Crystal record: LaAg4Al3 (R-3m)

LaAg4Al3 was built from LaPt4Al3 (R-3m; itself a constructed crystal) by replacing Pt by Pd, then replacing Pd by Ag.

The geometry is from r2SCAN (VASP, 450 eV cutoff) under symmetry constraints. Values from PBEsol (VASP) and the machine-learned potential PET-OMat-S follow a separate relaxation.

Computing times, on virtual CPUs of a shared Intel Xeon server
Method | k-points | One run
r2SCAN (VASP) | 10×10×10 | not given
r2SCAN (GPAW) | 10×10×10 | 23 min on 8 CPUs
PBEsol (VASP) | 10×10×10 | not given
OFR2 (VASP) | 10×10×10 | not given
SCAN (VASP) | 10×10×10 | not given
HSE06 (VASP) | 8×8×8 | not given
PET-OMat-S | n/a | under 1 s on 1 CPU
One run is the wall time to compute the 8-atom cell from scratch, at fixed geometry with those k-points, plus any analysis of its bands, orbitals and charges, which differs between methods. HSE06 (VASP) takes its exact exchange from every second k-point along each axis.

The density of states is a broadened average over interpolated bands, and can be 20% or more from the value at the Fermi level itself.

The crystal is trigonal (R-3m). Its primitive cell in extended XYZ format, in Å:
8
Lattice="-4.4636 0.0007 0.0003 -2.2312 3.8659 0.0003 2.2311 -1.2886 -9.1148" pbc="T T T"
Al -2.232 1.289 -4.557
Al -4.463 2.578 -2.426
Al 0 0 -6.688
La 0 0 0
Ag -4.463 2.578 -5.434
Ag 0 0 -3.68
Ag -2.232 1.289 -7.144
Ag -2.232 1.289 -1.97

Property | Method and value
Formation energy (eV/atom) | r2SCAN gives −0.195, PBEsol gives −0.222, PET-OMat-S gives −0.213
Volume per atom (Å³) | r2SCAN gives 19.66, PBEsol gives 19.14, PET-OMat-S gives 20.05
Bulk modulus (GPa) | PET-OMat-S gives 76
Density of states at E_F (states/eV per atom) | r2SCAN gives 0.36, PBEsol gives 0.38

It has no band gap in r2SCAN. It has none in HSE06 either.

At 0 K, PET-OMat-S finds no imaginary vibration in a supercell of 32 atoms.